Relaxed surfaces of LiLa2ReO6 (P21/c)

Miller indices refer to the conventional cell with roughly a = 5.6 Å, b = 5.8 Å, c = 9.6 Å, beta = 124.6°. A slab's termination, or an adsorbate's site, needn't be the most stable one. Unless it was free, the lattice is the bulk crystal's, which may come from another functional.

A (011) slab (40 La, 20 Li, 120 O and 20 Re atoms), relaxed in r2SCAN+rVV10 with the first 80 atoms held:
200
Lattice="11.1891 0 0 -5.5209 9.6063 0 0 0 37.6863" pbc="T T F"
O 1.271 3.681 14.586
O 6.865 3.681 14.586
La 2.802 1.538 14.779
La 8.396 1.538 14.779
O -3.165 6.205 14.896
O 2.43 6.205 14.896
O -0.986 8.247 14.931
O 4.608 8.247 14.931
O -0.397 1.302 15.038
O 5.198 1.302 15.038
O -3.864 9.045 14.996
O 1.73 9.045 14.996
La 0.035 6.037 15.201
La 5.629 6.037 15.201
O -1.612 3.984 15.325
O 3.983 3.984 15.325
Li 0.086 2.976 16.146
Li 5.681 2.976 16.146
Li -2.674 7.78 16.146
Li 2.92 7.78 16.146
O 1.784 1.968 16.967
O 7.379 1.968 16.967
La -5.384 9.522 17.09
La 0.211 9.522 17.09
O 0.569 4.651 17.253
O 6.163 4.651 17.253
O -1.484 6.514 17.296
O 4.11 6.514 17.296
O 1.232 7.312 17.361
O 6.827 7.312 17.361
O -2.184 9.354 17.396
O 3.411 9.354 17.396
La 2.965 4.415 17.512
La 8.56 4.415 17.512
O -1.099 2.272 17.706
O 4.496 2.272 17.706
Re 2.886 1.319 18.433
Re 8.481 1.319 18.433
Re 0.126 6.122 18.433
Re 5.721 6.122 18.433
O 1.277 0.366 19.159
O 6.872 0.366 19.159
La -2.713 7.829 19.353
La 2.881 7.829 19.353
O 2.436 2.89 19.47
O 8.031 2.89 19.47
O -0.98 4.932 19.504
O 4.615 4.932 19.504
O 1.736 5.731 19.569
O 7.331 5.731 19.569
O -0.317 7.594 19.612
O 5.278 7.594 19.612
La 0.041 2.722 19.775
La 5.636 2.722 19.775
O 3.989 0.669 19.898
O 9.583 0.669 19.898
Li 2.926 4.465 20.719
Li 8.521 4.465 20.719
Li 0.166 9.268 20.719
Li 5.761 9.268 20.719
O -3.731 8.26 21.54
O 1.864 8.26 21.54
La 0.217 6.207 21.664
La 5.812 6.207 21.664
O 0.575 1.336 21.827
O 6.17 1.336 21.827
O -1.478 3.199 21.869
O 4.116 3.199 21.869
O 1.238 3.997 21.934
O 6.833 3.997 21.934
O -2.178 6.039 21.969
O 3.417 6.039 21.969
La 2.971 1.1 22.086
La 8.566 1.1 22.086
O -1.019 8.564 22.28
O 4.576 8.564 22.28
Re 0.132 2.807 23.006
Re 5.727 2.807 23.006
Re -2.628 7.61 23.006
Re 2.966 7.61 23.006
La 0.191 6.841 7.945
La 5.785 6.841 7.945
O -3.756 8.682 7.862
O 1.839 8.682 7.861
O 0.553 1.864 8.075
O 6.147 1.864 8.075
O -1.653 3.545 8.299
O 3.942 3.545 8.3
O 0.95 4.625 8.254
O 6.544 4.625 8.254
O -2.084 6.434 8.279
O 3.51 6.434 8.279
La 2.904 1.399 8.54
La 8.498 1.399 8.54
O -1.065 8.929 8.581
O 4.529 8.929 8.581
Re 0.013 3.215 9.112
Re 5.608 3.215 9.112
Re -2.686 7.983 9.237
Re 2.909 7.983 9.238
O 1.251 7.044 9.965
O 6.845 7.044 9.965
La -2.806 4.915 10.109
La 2.789 4.915 10.109
O -1.015 1.927 10.303
O 4.58 1.927 10.303
O 1.657 2.804 10.261
O 7.252 2.804 10.261
O -3.142 9.553 10.372
O 2.452 9.553 10.372
O -0.412 4.511 10.495
O 5.183 4.511 10.495
La 0.043 9.371 10.692
La 5.638 9.371 10.692
O -1.629 7.328 10.784
O 3.965 7.328 10.784
Li 2.873 1.476 11.629
Li 8.468 1.476 11.629
Li 0.054 6.283 11.587
Li 5.649 6.283 11.587
O 1.793 5.273 12.371
O 7.387 5.273 12.371
La 0.122 3.227 12.486
La 5.716 3.227 12.486
O 4.035 0.239 12.746
O 9.629 0.239 12.746
O 0.573 7.958 12.695
O 6.168 7.958 12.695
O 1.154 1.022 12.78
O 6.748 1.022 12.78
O 3.332 3.044 12.832
O 8.927 3.044 12.832
La -2.627 7.726 12.938
La 2.968 7.726 12.938
O -1.096 5.579 13.135
O 4.498 5.579 13.135
Re 2.877 4.632 13.852
Re 8.471 4.632 13.852
Re 0.122 9.438 13.873
Re 5.717 9.438 13.873
O 1.376 6.658 23.784
O 6.97 6.658 23.784
La 2.865 4.521 24.041
La 8.46 4.521 24.041
O 4.632 1.597 24.09
O 10.226 1.597 24.09
O 1.739 2.407 24.138
O 7.334 2.407 24.138
O -3.08 9.165 24.092
O 2.514 9.165 24.092
O -0.335 4.27 24.17
O 5.26 4.27 24.17
O -1.486 6.992 24.437
O 4.108 6.992 24.437
La 0.118 9.011 24.398
La 5.713 9.011 24.398
Li 2.93 1.203 25.23
Li 8.525 1.203 25.23
Li 0.112 5.936 25.2
Li 5.707 5.936 25.2
La 0.191 2.85 26.211
La 5.785 2.85 26.211
O 1.585 4.922 26.211
O 7.18 4.922 26.211
O 3.394 2.725 26.438
O 8.988 2.725 26.438
O 1.204 0.652 26.533
O 6.799 0.652 26.533
O 0.595 7.623 26.504
O 6.189 7.623 26.503
O -1.239 5.358 26.582
O 4.355 5.358 26.582
La -2.609 7.471 26.552
La 2.986 7.471 26.552
O -1.388 9.534 26.559
O 4.207 9.534 26.559
Re 2.973 4.327 27.583
Re 8.567 4.327 27.583
Re 0.222 9.127 27.762
Re 5.816 9.127 27.762
La 2.954 1.254 28.307
La 8.549 1.254 28.307
O 1.507 3.246 28.431
O 7.102 3.246 28.431
La 0.205 5.724 28.37
La 5.799 5.724 28.37
O -3.059 6.005 28.602
O 2.536 6.005 28.602
O -0.842 7.834 28.733
O 4.753 7.834 28.733
O -3.632 8.793 28.688
O 1.963 8.793 28.688
O -1.211 3.764 28.848
O 4.384 3.764 28.848
O -0.283 0.977 28.884
O 5.312 0.977 28.884
Li 0.087 2.673 29.409
Li 5.682 2.673 29.409
Li -2.539 7.542 29.465
Li 3.055 7.542 29.465

A (011) slab (40 La, 20 Li, 120 O and 20 Re atoms), relaxed in r2SCAN+rVV10 with the first 76 atoms held:
200
Lattice="11.1891 0 0 -5.5209 9.6063 0 0 0 38.5074" pbc="T T F"
O 1.271 3.681 15.407
O 6.865 3.681 15.407
La 2.802 1.538 15.6
La 8.396 1.538 15.6
O -3.165 6.205 15.717
O 2.43 6.205 15.717
O -0.986 8.247 15.752
O 4.608 8.247 15.752
O -3.864 9.045 15.817
O 1.73 9.045 15.817
O -0.397 1.302 15.859
O 5.198 1.302 15.859
La 0.035 6.037 16.022
La 5.629 6.037 16.022
O -1.612 3.984 16.146
O 3.983 3.984 16.146
Li 0.086 2.976 16.967
Li 5.681 2.976 16.967
Li -2.674 7.78 16.967
Li 2.92 7.78 16.967
O 1.784 1.968 17.788
O 7.379 1.968 17.788
La -5.384 9.522 17.912
La 0.211 9.522 17.912
O 0.569 4.651 18.075
O 6.163 4.651 18.075
O -1.484 6.514 18.117
O 4.11 6.514 18.117
O 1.232 7.312 18.182
O 6.827 7.312 18.182
O -2.184 9.354 18.217
O 3.411 9.354 18.217
La 2.965 4.415 18.333
La 8.56 4.415 18.333
O -1.099 2.272 18.527
O 4.496 2.272 18.527
Re 2.886 1.319 19.254
Re 8.481 1.319 19.254
Re 0.126 6.122 19.254
Re 5.721 6.122 19.254
O 1.277 0.366 19.98
O 6.872 0.366 19.98
La -2.713 7.829 20.174
La 2.881 7.829 20.174
O 2.436 2.89 20.291
O 8.031 2.89 20.291
O -0.98 4.932 20.325
O 4.615 4.932 20.325
O 1.736 5.731 20.391
O 7.331 5.731 20.391
O -0.317 7.594 20.433
O 5.278 7.594 20.433
La 0.041 2.722 20.596
La 5.636 2.722 20.596
O 3.989 0.669 20.719
O 9.583 0.669 20.719
Li 2.926 4.465 21.54
Li 8.521 4.465 21.54
Li 0.166 9.268 21.54
Li 5.761 9.268 21.54
O -3.731 8.26 22.362
O 1.864 8.26 22.362
La 0.217 6.207 22.485
La 5.812 6.207 22.485
O 0.575 1.336 22.648
O 6.17 1.336 22.648
O -1.478 3.199 22.69
O 4.116 3.199 22.69
O 1.238 3.997 22.755
O 6.833 3.997 22.755
O -2.178 6.039 22.79
O 3.417 6.039 22.79
La 2.971 1.1 22.907
La 8.566 1.1 22.907
O -1.019 8.564 23.101
O 4.576 8.564 23.101
Li 2.878 4.7 8.205
Li 0.215 0.008 8.33
O 1.717 8.457 8.702
O 0.731 1.692 8.823
O -3.985 8.466 8.843
O 3.98 3.492 9.016
O 1.21 4.496 8.954
O 6.05 1.527 9.095
O -1.55 3.467 9.082
O 6.74 4.349 9.083
O 3.419 6.292 9.077
La 0.094 6.538 9.116
O -2.218 6.324 9.217
La 5.734 6.43 9.265
O 4.43 8.988 9.256
La 3.044 1.371 9.354
La 8.42 1.41 9.358
O -1.153 8.879 9.405
Re 0.091 3.116 9.909
Re 5.677 3.101 10.01
Re 2.885 7.941 10.029
Re -2.706 7.92 10.15
O 1.414 6.964 10.966
O -1.023 1.893 11.127
O 1.654 2.734 11.135
La -2.69 4.762 11.076
La 2.834 4.802 11.106
O 7.011 6.917 11.08
O 7.29 2.687 11.194
O -0.296 4.605 11.196
O 5.216 4.629 11.244
O -3.12 9.493 11.249
O 2.485 9.462 11.196
O 4.535 2.001 11.264
O 4.166 7.314 11.45
La 0.068 9.411 11.476
La 5.64 9.391 11.49
O -1.453 7.341 11.571
Li 8.466 1.467 12.446
Li 2.867 1.467 12.453
Li 0.124 6.31 12.459
Li 5.723 6.28 12.48
O 7.362 5.24 13.23
O 1.755 5.275 13.235
La 0.133 3.23 13.273
La 5.713 3.236 13.304
O 9.63 0.218 13.546
O 0.605 7.976 13.518
O 6.157 7.957 13.534
O 4.03 0.225 13.574
O 1.143 1.025 13.598
O 6.747 1.034 13.608
O 3.312 3.073 13.633
O 8.95 3.063 13.628
La -2.631 7.723 13.705
La 2.992 7.718 13.687
O -1.111 5.579 13.926
O 4.472 5.597 13.935
Re 2.869 4.636 14.697
Re 8.473 4.63 14.689
Re 0.125 9.433 14.694
Re 5.717 9.436 14.694
Re 0.129 2.808 23.813
Re 5.722 2.811 23.814
Re -2.626 7.614 23.819
Re 2.977 7.608 23.811
O 1.374 6.647 24.573
O 6.958 6.665 24.581
La 2.855 4.526 24.821
La 8.478 4.521 24.802
O 4.62 1.604 24.9
O 10.224 1.613 24.91
O 7.338 2.413 24.933
O -3.103 9.181 24.879
O 2.535 9.171 24.875
O 1.738 2.42 24.962
O -0.311 4.287 24.974
O 5.242 4.268 24.989
La 0.134 9.009 25.203
La 5.714 9.014 25.234
O -1.516 7.004 25.277
O 4.092 6.97 25.273
Li 5.723 5.934 26.048
Li 0.124 5.965 26.028
Li 2.902 1.171 26.061
Li 8.5 1.171 26.054
O 7.299 4.904 26.936
La 5.778 2.833 27.031
La 0.207 2.854 27.017
O 1.68 4.93 27.057
O 6.832 0.638 27.243
O 3.361 2.782 27.312
O 8.967 2.751 27.259
O 0.63 7.616 27.263
O 6.143 7.64 27.312
O -1.443 9.558 27.314
O 1.201 0.745 27.381
O -1.165 5.327 27.427
La 3.012 7.443 27.401
La -2.653 7.482 27.431
O 4.193 9.511 27.372
O 4.433 5.281 27.541
Re 8.553 4.325 28.357
Re 2.962 4.304 28.479
Re 0.169 9.143 28.498
Re 5.755 9.128 28.598
La 2.947 1.228 29.149
O 7 3.366 29.103
La 8.324 1.267 29.153
La 0.112 5.814 29.243
O 1.417 3.257 29.252
O -3.124 5.921 29.29
O 5.318 1.112 29.412
La 5.753 5.707 29.391
O 2.427 5.952 29.431
O -0.893 7.896 29.425
O -3.793 8.778 29.425
O 1.867 8.753 29.491
O 4.636 7.749 29.554
O 10.637 0.946 29.684
O -1.357 3.779 29.664
O 4.13 3.787 29.804
Li -0.037 2.63 30.177
Li 2.969 7.544 30.302

A (111) slab (24 La, 12 Li, 72 O and 12 Re atoms), relaxed in r2SCAN+rVV10:
120
Lattice="7.9458 0 0 0.1248 11.0791 0 0 0 32.8426" pbc="T T F"
O 4.417 6.422 8.03
O 3.435 0.942 8.13
O 4.086 3.605 8.435
O 4.171 9.142 8.506
O 2.08 5.156 9.164
O 5.829 0.116 9.344
Re 3.954 5.294 9.266
Re 4.05 10.805 9.291
La 2.218 2.626 9.688
La 5.831 2.558 9.656
O 2.117 10.419 9.658
Li 8.04 10.727 9.712
Li 7.971 5.169 9.761
La 5.778 7.9 9.793
La 2.053 8.084 9.76
O 5.919 5.263 9.85
O 0.095 3.388 10.294
O 7.704 9.045 10.409
O 3.762 6.761 10.631
O 3.807 1.189 10.693
O 3.795 4.129 10.951
O 0.461 6.523 10.954
O 4.369 9.694 10.989
O 0.118 0.817 11.146
O 5.933 2.489 11.937
Re 7.913 2.531 12.18
O 6.04 7.589 12.204
Re 7.998 8.061 12.182
O 2.024 8.533 12.158
La 2.242 10.946 12.185
La 6.091 10.95 12.168
La 5.739 5.196 12.348
Li 3.983 2.52 12.38
O 1.965 2.589 12.432
La 1.932 5.243 12.388
Li 4.049 8.068 12.352
O 7.772 4.26 13.18
O 7.615 9.626 13.373
O 4.199 0.877 13.509
O 3.647 6.457 13.472
O 0.381 7.002 13.839
O 7.688 1.515 13.875
O 4.323 3.78 13.884
O 4.339 9.271 13.935
O 2.11 10.771 14.575
La 2.173 8.198 14.856
La 6.266 8.179 14.917
La 1.735 2.426 15.035
O 2.099 4.814 15.023
Li 7.993 5.276 14.991
O 5.884 5.734 15.038
Li 8.046 10.84 14.999
Re 3.984 5.293 15.071
Re 4.044 10.829 15.071
La 5.82 2.365 15.198
O 6.004 10.864 15.513
O 3.633 1.329 16.129
O 7.624 3.604 16.165
O 3.596 6.786 16.214
O 0.367 9.133 16.233
O 0.408 0.962 16.628
O 3.761 9.694 16.61
O 4.325 4.144 16.678
O 0.371 6.419 16.714
O 6.07 7.962 17.33
La 6.13 5.383 17.645
O 6.066 2.013 17.804
Re 7.966 2.454 17.771
O 1.904 2.933 17.82
La 2.268 5.322 17.807
Li 4.029 7.986 17.844
Re 8.03 7.997 17.771
Li 3.956 2.472 17.851
La 5.808 10.648 17.926
La 1.955 10.628 17.986
O 2.019 8.055 18.268
O 7.735 9.555 18.908
O 3.623 0.746 19.003
O 7.626 3.967 18.958
O 4.262 6.232 18.968
O 7.751 6.87 19.334
O 0.356 1.29 19.37
O 4.459 9.2 19.47
O 4.178 3.487 19.663
O 2.039 5.158 20.411
La 2.071 2.505 20.454
La 6.21 2.551 20.495
Li 7.966 5.227 20.463
Li 8.025 10.758 20.49
O 5.909 0.158 20.638
Re 4.036 5.217 20.662
La 1.887 7.881 20.657
La 5.984 7.876 20.674
O 2.105 10.293 20.684
Re 4.076 10.766 20.661
O 6.017 5.258 20.905
O 3.886 6.93 21.696
O 3.542 1.225 21.888
O 0.209 3.619 21.892
O 7.706 9.133 21.854
O 0.197 6.558 22.149
O 0.242 0.986 22.212
O 4.37 9.782 22.434
O 3.909 4.36 22.549
O 6.03 2.484 22.992
La 6.297 10.927 23.049
Li 3.979 2.578 23.082
Li 4.034 8.099 23.13
La 2.076 10.743 23.083
La 1.786 5.122 23.155
La 6.119 5.19 23.187
O 2.012 8.408 23.184
O 6.12 7.632 23.498
Re 0.05 2.454 23.577
Re 8.025 8.021 23.552
O 1.924 2.592 23.678
O 7.904 9.685 24.337
O 7.864 4.143 24.408
O 0.569 6.805 24.712
O 7.533 1.325 24.813

A (10-1) slab (24 La, 12 Li, 72 O and 12 Re atoms), relaxed in r2SCAN+rVV10:
120
Lattice="7.7785 0 0 0.0159 11.297 0 0 0 32.8382" pbc="T T F"
O 3.402 4.533 8.012
O 3.41 10.182 8.012
O 4.084 1.691 8.44
O 4.092 7.339 8.44
O 5.88 5.546 9.213
Re 4.006 5.627 9.221
O 5.888 11.194 9.213
Re 4.014 11.276 9.221
La 2.236 2.8 9.62
La 2.244 8.449 9.62
Li 0.073 5.542 9.726
Li 0.081 11.191 9.726
O 2.072 0.381 9.76
La 5.847 2.592 9.841
O 2.08 6.029 9.76
La 5.855 8.24 9.841
O 0.099 3.773 10.352
O 0.106 9.422 10.352
O 4.069 4.088 10.543
O 4.077 9.736 10.543
O 4.276 1.079 10.976
O 4.283 6.728 10.976
O 7.511 1.161 11.102
O 7.519 6.809 11.102
O 2.097 2.639 11.932
O 2.105 8.288 11.932
La 2.1 0.214 12.237
Re 0.139 2.826 12.19
La 2.108 5.863 12.237
Re 0.147 8.475 12.19
La 5.89 5.448 12.282
La 5.898 11.097 12.282
Li 3.965 2.86 12.391
O 5.926 2.996 12.447
Li 3.973 8.509 12.391
O 5.934 8.644 12.447
O 0.431 4.49 13.267
O 0.439 10.139 13.267
O 3.676 4.519 13.471
O 3.684 10.167 13.471
O 3.735 1.602 13.948
O 0.334 1.765 13.856
O 3.743 7.251 13.948
O 0.342 7.413 13.856
O 5.89 0.143 14.616
O 5.898 5.792 14.616
La 2.018 3.124 14.9
La 2.026 8.772 14.9
Li 0.105 0.043 15.023
La 5.976 2.624 15.024
Li 0.113 5.691 15.023
La 5.984 8.273 15.024
Re 3.996 0.035 15.086
Re 4.004 5.683 15.086
O 2.126 5.625 15.492
O 2.134 11.273 15.492
O 4.373 4.12 16.146
O 4.381 9.768 16.146
O 7.581 4.002 16.151
O 7.589 9.651 16.151
O 4.365 1.181 16.681
O 7.565 1.296 16.7
O 4.373 6.83 16.681
O 7.572 6.945 16.7
O 2.034 2.805 17.326
O 2.042 8.453 17.326
Re 0.16 2.864 17.749
Re 0.168 8.513 17.749
Li 4.048 2.874 17.811
La 5.963 5.452 17.817
Li 4.056 8.522 17.811
La 5.971 11.101 17.817
La 2.138 0.306 17.924
La 2.146 5.954 17.924
O 6.051 2.969 18.236
O 6.059 8.617 18.236
O 0.435 4.429 18.883
O 0.442 10.078 18.883
O 3.818 4.595 18.98
O 3.825 10.244 18.98
O 0.479 1.702 19.367
O 0.487 7.351 19.367
O 3.721 1.669 19.565
O 3.729 7.317 19.565
Li 0.189 0.042 20.445
O 6.003 0.173 20.384
Li 0.197 5.69 20.445
O 6.011 5.822 20.384
Re 4.011 0.007 20.648
La 6.043 2.621 20.567
La 2.051 3.043 20.6
Re 4.019 5.655 20.648
La 6.051 8.269 20.567
La 2.059 8.692 20.601
O 2.061 5.469 20.912
O 2.069 11.117 20.912
O 4.416 3.992 21.738
O 4.424 9.64 21.738
O 7.653 3.906 21.858
O 7.661 9.555 21.858
O 0.079 1.269 22.293
O 0.087 6.918 22.293
O 4.058 0.962 22.48
O 4.066 6.611 22.48
La 6.088 5.418 22.998
La 6.096 11.067 22.998
Li 4.082 2.725 23.115
O 2.078 3.206 23.076
Li 4.09 8.374 23.115
O 2.086 8.855 23.076
La 1.925 5.629 23.218
La 1.933 11.278 23.218
O 6.054 2.737 23.629
Re 0.151 2.807 23.615
O 6.063 8.385 23.629
Re 0.159 8.456 23.616
O 0.076 4.523 24.394
O 0.084 10.171 24.394
O 0.75 1.713 24.826
O 0.758 7.362 24.826

A (11-3) slab (24 La, 12 Li, 72 O and 12 Re atoms), relaxed in r2SCAN+rVV10:
120
Lattice="7.9545 0 0 -0.0123 11.1539 0 0 0 32.7195" pbc="T T F"
O 4.584 4.406 8.077
O 4.6 9.993 8.06
O 4.021 1.638 8.454
O 3.839 7.242 8.469
O 2.151 10.9 9.198
Re 4.069 5.564 9.267
Re 4.043 11.108 9.289
O 2.169 5.172 9.368
O 5.96 6.099 9.603
La 5.912 8.403 9.616
Li 0.199 0.08 9.714
La 5.938 2.601 9.735
La 2.32 2.763 9.716
Li 7.879 5.629 9.659
La 2.211 8.409 9.739
O 5.991 0.199 9.822
O 0.271 1.846 10.262
O 0.376 7.229 10.471
O 4.298 4.058 10.633
O 4.019 9.594 10.626
O 3.735 1.077 10.949
O 7.665 4.379 11.018
O 3.743 6.63 10.975
O 0.188 9.91 10.999
O 6.026 8.203 11.882
O 6.044 2.267 12.142
Re 0.05 2.727 12.119
La 1.847 5.589 12.103
La 5.863 5.633 12.138
O 2.021 3.171 12.151
Re 0.049 8.292 12.188
Li 4.036 2.705 12.303
Li 4.091 8.293 12.336
O 2.047 8.384 12.448
La 2.186 10.947 12.371
La 6.198 11.001 12.351
O 0.394 1.061 13.193
O 7.81 6.627 13.268
O 4.282 9.98 13.413
O 4.409 4.279 13.502
O 7.761 3.734 13.813
O 7.672 9.422 13.775
O 3.718 1.449 13.892
O 4.311 7.087 13.882
O 2.157 5.421 14.489
La 1.903 2.847 14.811
La 5.858 2.754 14.88
Li 0.085 5.448 14.95
O 6.008 0.373 14.996
Re 4.029 5.451 15.01
La 2.252 8.187 15.019
O 2.099 10.557 14.994
Li 0.085 11.014 14.971
Re 4.042 11.044 15.021
La 6.166 8.109 15.07
O 5.934 5.472 15.406
O 3.714 3.817 16.12
O 0.337 7.15 16.089
O 4.384 9.443 16.06
O 0.505 1.477 16.218
O 3.638 6.594 16.501
O 3.806 0.92 16.63
O 0.429 4.254 16.6
O 7.701 9.781 16.659
O 6.164 2.599 17.313
La 5.919 11.116 17.649
Re 0.114 2.62 17.709
O 6.09 7.697 17.724
Re 0.088 8.18 17.699
Li 4.045 8.21 17.748
O 2.032 8.668 17.726
La 1.878 11.038 17.7
Li 4.058 2.623 17.77
La 6.239 5.317 17.84
La 2.24 5.224 17.908
O 1.986 2.65 18.231
O 7.786 0.984 18.837
O 0.425 6.622 18.827
O 4.337 4.337 18.906
O 4.413 9.802 18.944
O 7.688 3.792 19.217
O 7.804 9.244 19.307
O 4.288 1.444 19.451
O 3.749 7.009 19.527
La 1.944 8.278 20.348
O 2.084 10.841 20.272
Li 0.107 5.365 20.416
La 5.888 8.224 20.368
Li 0.04 10.932 20.383
Re 4.082 10.932 20.532
La 6.235 2.437 20.582
La 2.297 2.482 20.616
O 2.122 4.899 20.569
Re 4.093 5.344 20.6
O 6.054 5.803 20.578
O 6.06 11.022 20.838
O 0.401 1.441 21.745
O 4.433 3.692 21.701
O 3.942 9.315 21.72
O 0.407 6.994 21.77
O 7.8 4.013 22.087
O 0.113 9.631 22.094
O 3.768 0.842 22.249
O 3.872 6.225 22.458
O 6.106 7.873 22.897
La 1.823 5.308 23.004
La 6.16 5.47 22.984
Li 3.944 7.99 23.005
La 1.92 10.815 22.98
O 6.138 1.972 23.117
Li 4.219 2.442 23.061
La 6.174 10.822 23.104
O 1.975 2.899 23.351
Re 0.088 8.117 23.431
Re 0.075 2.507 23.452
O 1.981 8.324 23.522
O 0.304 0.829 24.25
O 0.122 6.433 24.266
O 7.516 3.666 24.643
O 7.486 9.232 24.66

A (12-1) slab (40 La, 20 Li, 120 O and 20 Re atoms), relaxed in r2SCAN+rVV10 with the first 76 atoms held:
200
Lattice="7.7785 0 0 -0.214 25.0561 0 0 0 28.5102" pbc="T T F"
O 5.878 3.386 12.021
O 7.393 5.718 12.034
La 1.89 10.093 11.992
O 5.771 15.915 12.021
O 7.286 18.246 12.034
La 1.783 22.621 11.992
O 4.184 5.844 12.093
O 4.077 18.372 12.093
O 4.151 11.612 12.222
O 4.044 24.14 12.222
O 7.356 11.576 12.361
O 7.249 24.104 12.361
La 5.859 1.093 12.792
La 5.752 13.621 12.792
O 5.719 7.987 12.865
O 5.612 20.515 12.865
Li -0.05 7.535 12.994
Re 3.84 7.535 12.994
Li -0.156 20.063 12.994
Re 3.733 20.063 12.994
O 1.961 7.082 13.123
O 1.854 19.61 13.123
La 1.927 1.449 13.196
La 1.82 13.977 13.196
O 0.323 3.493 13.627
O 0.216 16.021 13.627
O 3.529 3.457 13.765
O 3.422 15.985 13.765
O 3.496 9.225 13.895
O 3.389 21.753 13.895
La 5.79 4.976 13.996
O 0.286 9.351 13.954
O 1.802 11.683 13.967
La 5.683 17.504 13.996
O 0.179 21.879 13.954
O 1.695 24.211 13.967
Re -0.074 11.302 14.255
Li 3.815 11.302 14.255
Re -0.181 23.83 14.255
Li 3.708 23.83 14.255
La 1.947 5.1 14.514
O 5.828 10.921 14.543
La 1.84 17.628 14.514
O 5.721 23.449 14.543
O 7.451 0.725 14.556
O 4.241 0.851 14.615
O 7.344 13.253 14.556
O 4.134 13.379 14.615
O 4.208 6.619 14.745
O 4.101 19.147 14.745
O 7.414 6.583 14.883
O 7.307 19.111 14.883
La 5.809 8.627 15.314
La 5.702 21.155 15.314
O 5.776 2.994 15.387
O 5.669 15.522 15.387
Li 0.008 2.541 15.516
Re 3.897 2.541 15.516
Li -0.099 15.069 15.516
Re 3.79 15.069 15.516
O 2.018 2.089 15.646
O 1.911 14.617 15.646
La 1.878 8.983 15.718
La 1.771 21.511 15.718
O 0.273 11.028 16.15
O 0.166 23.556 16.15
O 3.479 10.992 16.288
O 3.372 23.52 16.288
O 3.553 4.232 16.418
O 3.446 16.76 16.418
O 0.344 4.358 16.477
O 1.859 6.689 16.49
La 5.74 12.511 16.518
O 0.237 16.886 16.477
O 1.752 19.217 16.49
La 5.633 25.039 16.518
O 0.854 9.146 7.848
O 5.497 17.85 7.754
O 1.045 21.859 7.811
O 1.975 17.289 8.216
Re 3.797 17.582 8.182
Li 0.032 17.731 8.166
La 1.398 11.603 8.393
O 4.037 15.79 8.442
La 1.462 24.287 8.398
O 0.561 1.188 8.512
O 0.186 13.598 8.501
O 3.159 13.133 8.649
O 3.607 0.829 8.703
O 7.676 6.79 9.037
O 3.593 19.221 8.975
O 0.068 19.416 9.001
La 6.143 2.181 9.149
Re 0.001 21.326 9.138
O 3.57 6.673 9.22
Re 7.634 8.648 9.207
La 6.039 14.674 9.249
O 4.477 3.723 9.31
Li 3.89 21.282 9.33
Li 3.868 8.571 9.369
O 5.821 8.585 9.386
La 2.265 2.638 9.533
La 1.876 15.016 9.474
O 5.852 21.101 9.54
O 3.472 10.672 9.633
O 7.317 16.569 9.672
O 3.633 23.24 9.683
O 7.57 23.186 9.699
O 7.565 3.972 9.8
O 7.589 10.562 9.79
La 5.487 5.806 9.95
O 5.831 0.259 10.403
Re 3.709 12.401 10.412
O 5.622 12.665 10.384
La 5.806 18.87 10.362
Re 3.695 24.969 10.451
La 1.898 6.372 10.627
Li 0.057 0.003 10.711
Li 7.663 12.45 10.718
La 1.774 18.909 10.717
O 1.796 12.298 10.797
O 1.755 24.771 10.752
O 0.498 8.419 10.942
O 0.201 20.976 11.082
O 3.372 20.941 11.215
O 3.519 8.533 11.295
O 3.548 14.21 11.28
O 3.645 1.632 11.399
O 1.992 4.108 11.416
O 0.086 14.339 11.356
O 1.878 16.625 11.356
La 5.674 22.56 11.442
O 0.276 1.896 11.451
La 5.68 10.012 11.499
Re 0.004 3.847 11.723
Re -0.104 16.306 11.694
Li 3.911 3.719 11.901
Li 3.76 16.23 11.904
Li 3.825 6.356 16.609
Li 3.763 18.901 16.606
Re -0.045 6.229 16.787
Re -0.152 18.826 16.816
La 2.057 0.064 17.011
O 5.744 5.968 17.094
O 7.46 8.18 17.059
O 4.092 8.444 17.111
La 1.848 12.572 17.068
O 4.218 1.543 17.215
O 5.645 18.506 17.154
O 7.437 20.793 17.153
O 3.976 20.922 17.232
O 4.151 14.191 17.295
O 7.323 14.156 17.428
O 7.239 1.657 17.568
O 5.727 22.835 17.714
Li 7.679 10.073 17.799
O 5.768 10.36 17.758
La 5.749 16.223 17.793
Li -0.139 22.681 17.791
La 5.839 3.704 17.883
O 1.906 9.817 18.108
Re 3.828 10.163 18.059
La 1.717 16.262 18.148
O 1.901 22.466 18.126
Re 3.814 22.732 18.099
La 2.25 4.27 18.56
O 0.172 6.104 18.71
O -0.064 24.57 18.721
O -0.047 11.946 18.811
O 3.89 11.892 18.828
O 0.205 18.563 18.838
O 4.049 24.46 18.877
La 5.472 7.438 18.977
O 1.671 14.031 18.97
La 5.647 20.117 19.036
O 1.916 1.493 19.124
Li 3.869 1.506 19.142
O 3.259 6.353 19.2
Li 3.633 13.849 19.18
Re 0.103 1.428 19.303
O 4.167 3.403 19.291
La 1.485 20.456 19.26
La 1.594 7.895 19.361
Re 7.522 13.806 19.372
O 0.06 3.286 19.474
O 7.455 15.716 19.509
O 3.928 15.913 19.534
O 4.13 9.247 19.808
O 4.366 22.001 19.862
O 7.176 8.888 19.998
O 7.338 21.533 20.008
La 6.06 10.845 20.112
O 3.487 19.344 20.071
La 6.126 23.529 20.117
Li 7.492 17.401 20.344
Re 3.726 17.551 20.329
O 5.548 17.843 20.295
O 6.882 0.931 20.662
O 6.477 13.273 20.699
O 2.025 17.284 20.755
